Relaxed structures from a DFT study of the gas-phase protolysis Ti(N(CH3)2)3Cp + HCl → Ti(N(CH3)2)2CpCl + HN(CH3)2

They can include metastable forms and fragments. Learned potentials proposed many of the starting structures.

A free molecule (9 C, 1 Cl, 17 H, 2 N and 1 Ti atoms, singlet), relaxed in ωB97X-D3(BJ):
30
pbc="F F F"
Ti 0.434 -0.449 -0.263
C -0.832 0.829 -2.31
H -1.029 0.317 -3.269
H -1.441 1.752 -2.273
H 0.227 1.122 -2.302
N -1.149 -0.043 -1.179
C -2.551 -0.395 -1.174
H -3.182 0.514 -1.148
H -2.825 -0.959 -2.085
H -2.811 -1.007 -0.303
C 2.36 1.402 0.78
H 2.971 0.528 0.51
H 2.367 1.509 1.885
H 2.86 2.292 0.353
N 1.016 1.271 0.254
C 0.181 2.412 0.56
H -0.821 2.279 0.13
H 0.618 3.344 0.152
H 0.067 2.553 1.654
C 0.38 -0.974 2.018
H 0.588 -0.18 2.734
C 1.335 -1.822 1.41
H 2.413 -1.796 1.566
C 0.65 -2.697 0.523
H 1.116 -3.438 -0.123
C -0.719 -2.375 0.565
H -1.499 -2.844 -0.032
C -0.888 -1.294 1.477
H -1.824 -0.793 1.722
Cl 1.989 -1.059 -1.833

An intermediate (11 C, 1 Cl, 24 H, 3 N and 1 Ti atoms, singlet), relaxed in ωB97X-D3(BJ):
40
pbc="F F F"
Ti -0.021 -0.178 0.37
C -1.911 1.271 -1.076
H -2.173 0.98 -2.111
H -2.703 1.95 -0.71
H -0.972 1.84 -1.108
N -1.794 0.097 -0.213
C -3.07 -0.583 -0.131
H -3.019 -1.467 0.513
H -3.85 0.09 0.272
H -3.406 -0.912 -1.133
C 2.002 1.654 1.141
H 2.575 0.839 0.666
H 2.232 1.658 2.224
H 2.369 2.604 0.712
N 0.57 1.516 0.901
C -0.211 2.581 1.493
H -0.027 2.654 2.583
H 0.05 3.56 1.048
H -1.285 2.405 1.343
C 1.331 0.732 -2.259
H 2.023 0.463 -3.073
H 1.842 1.441 -1.598
H 0.438 1.207 -2.688
N 0.964 -0.479 -1.499
C 0.307 -1.459 -2.378
H -0.645 -1.053 -2.75
H 0.956 -1.703 -3.235
H 0.099 -2.383 -1.825
C 1.338 -1.481 1.772
H 2.399 -1.236 1.814
C 0.287 -0.944 2.55
H 0.388 -0.21 3.349
C -0.932 -1.491 2.071
H -1.924 -1.256 2.454
C -0.626 -2.388 1.011
H -1.344 -2.962 0.426
C 0.773 -2.369 0.821
H 1.36 -2.908 0.078
Cl 3.699 -1.207 -0.627
H 1.91 -0.875 -1.199

The products' complex (11 C, 1 Cl, 24 H, 3 N and 1 Ti atoms, singlet), relaxed in ωB97X-D3(BJ):
40
pbc="F F F"
Ti 0.333 -0.068 0.388
C -2.223 -0.079 -1.17
H -3.088 -0.36 -0.532
H -2.637 0.488 -2.027
H -1.788 -1.005 -1.556
N -1.251 0.709 -0.439
C -1.944 1.853 0.132
H -1.264 2.492 0.703
H -2.418 2.46 -0.664
H -2.757 1.533 0.818
C 1.224 2.501 0.259
H 0.843 2.218 -0.733
H 2.322 2.588 0.185
H 0.797 3.491 0.505
N 0.848 1.516 1.27
C 1.461 1.862 2.532
H 1.221 2.906 2.811
H 1.123 1.213 3.348
H 2.563 1.778 2.461
C 0.562 -0.113 -2.884
H 1.056 -0.454 -3.812
H 1.062 0.801 -2.537
H -0.485 0.126 -3.108
N 0.64 -1.132 -1.829
C 0.2 -2.446 -2.308
H -0.888 -2.467 -2.471
H 0.687 -2.707 -3.265
H 0.459 -3.218 -1.571
C 0.906 -1.274 2.338
H 1.839 -1.014 2.835
C -0.363 -0.675 2.546
H -0.604 0.111 3.259
C -1.281 -1.254 1.64
H -2.332 -0.989 1.541
C -0.581 -2.201 0.864
H -1.009 -2.795 0.06
C 0.772 -2.212 1.292
H 1.584 -2.797 0.861
Cl 2.784 -0.171 -0.156
H 1.627 -1.211 -1.586
